Relaxed surfaces of MnAlB (Cmcm)

Miller indices refer to the conventional cell with roughly a = 2.9 Å, b = 14.1 Å, c = 2.9 Å. A slab's termination, or an adsorbate's site, needn't be the most stable one. Unless it was free, the lattice is the bulk crystal's, which may come from another functional.

A (010) slab (8 Al, 8 B and 8 Mn atoms), relaxed in r2SCAN:
24
Lattice="3.0002 0 0 0 5.9619 0 0 0 26.6953" pbc="T T F"
Al 0.75 2.878 7.102
Al 0.75 5.859 7.102
Mn 2.25 1.392 8.655
Mn 2.25 4.373 8.655
B 0.75 2.88 9.391
B 0.75 5.861 9.391
B 2.25 2.878 10.272
B 2.25 5.859 10.272
Mn 0.75 1.382 11.028
Mn 0.75 4.363 11.028
Al 2.25 2.873 12.522
Al 2.25 5.854 12.522
Al 0.75 1.358 14.174
Al 0.75 4.339 14.174
Mn 2.25 2.849 15.667
Mn 2.25 5.83 15.667
B 0.75 1.353 16.423
B 0.75 4.334 16.423
B 2.25 1.351 17.305
B 2.25 4.332 17.305
Mn 0.75 2.838 18.041
Mn 0.75 5.819 18.041
Al 2.25 1.353 19.593
Al 2.25 4.334 19.593

A (010) slab with H added as an adsorbate (16 Al, 16 B, 1 H and 16 Mn atoms), relaxed in r2SCAN with the first 24 atoms held:
49
Lattice="-6.0005 0 0 -3.0002 -5.9619 0 0 0 26.6953" pbc="T T F"
Al -5.25 -3.084 5.852
Al -2.25 -3.084 5.852
Al -5.25 -0.103 5.852
Al -2.25 -0.103 5.852
Mn -6.751 -4.569 7.405
Mn -3.75 -4.569 7.405
Mn -6.751 -1.589 7.405
Mn -3.75 -1.589 7.405
B -5.25 -3.082 8.141
B -2.25 -3.082 8.141
B -5.25 -0.101 8.141
B -2.25 -0.101 8.141
B -6.751 -3.084 9.022
B -3.75 -3.084 9.022
B -3.75 -0.103 9.022
B -0.75 -0.103 9.022
Mn -8.251 -4.58 9.778
Mn -5.25 -4.58 9.778
Mn -5.25 -1.599 9.778
Mn -2.25 -1.599 9.778
Al -6.751 -3.089 11.272
Al -3.75 -3.089 11.272
Al -3.75 -0.108 11.272
Al -0.75 -0.108 11.272
Al -8.25 -4.605 12.922
Al -5.251 -4.605 12.922
Al -5.25 -1.624 12.924
Al -2.25 -1.624 12.924
Mn -6.751 -3.117 14.409
Mn -3.75 -3.114 14.412
Mn -3.75 -0.132 14.41
Mn -0.75 -0.135 14.413
B -8.247 -4.611 15.181
B -5.254 -4.611 15.181
B -5.25 -1.632 15.186
B -2.25 -1.632 15.186
B -3.75 -4.613 16.043
B -6.751 -4.613 16.063
B -6.751 -1.621 16.054
B -3.75 -1.647 16.053
Mn -5.275 -3.131 16.811
Mn -2.225 -3.131 16.811
Mn -5.226 -0.141 16.811
Mn -2.274 -0.141 16.811
Al -3.75 -4.612 18.297
Al -3.75 -1.683 18.327
Al -6.751 -1.586 18.327
Al -6.751 -4.615 18.486
H -6.751 -4.614 20.083

A (010) slab with N added as an adsorbate (16 Al, 16 B, 16 Mn and 1 N atoms, net moment 0.5 μB), relaxed in r2SCAN with the first 24 atoms held:
49
Lattice="-6.0005 0 0 -3.0002 -5.9619 0 0 0 26.6953" pbc="T T F"
Al -5.25 -3.084 5.852
Al -2.25 -3.084 5.852
Al -5.25 -0.103 5.852
Al -2.25 -0.103 5.852
Mn -6.751 -4.569 7.405
Mn -3.75 -4.569 7.405
Mn -6.751 -1.589 7.405
Mn -3.75 -1.589 7.405
B -5.25 -3.082 8.141
B -2.25 -3.082 8.141
B -5.25 -0.101 8.141
B -2.25 -0.101 8.141
B -6.751 -3.084 9.022
B -3.75 -3.084 9.022
B -3.75 -0.103 9.022
B -0.75 -0.103 9.022
Mn -8.251 -4.58 9.778
Mn -5.25 -4.58 9.778
Mn -5.25 -1.599 9.778
Mn -2.25 -1.599 9.778
Al -6.751 -3.089 11.272
Al -3.75 -3.089 11.272
Al -3.75 -0.108 11.272
Al -0.75 -0.108 11.272
Al -8.251 -4.609 12.922
Al -5.25 -4.616 12.933
Al -5.25 -1.619 12.932
Al -2.25 -1.625 12.921
Mn -6.736 -3.116 14.412
Mn -3.765 -3.116 14.412
Mn -3.75 -0.139 14.433
Mn -0.751 -0.139 14.433
B -8.251 -4.661 15.16
B -5.25 -4.636 15.207
B -5.251 -1.611 15.209
B -2.25 -1.587 15.16
B -6.755 -4.634 16.07
B -3.746 -4.634 16.07
B -6.755 -1.617 16.073
B -3.746 -1.618 16.073
Mn -2.25 -3.128 16.641
Mn -5.251 -3.128 16.806
Mn -5.25 -0.164 16.867
Mn -2.25 -0.129 16.867
Al -6.847 -4.52 18.353
Al -3.654 -4.521 18.353
Al -6.848 -1.731 18.353
Al -3.653 -1.731 18.353
N -2.251 -3.124 18.824
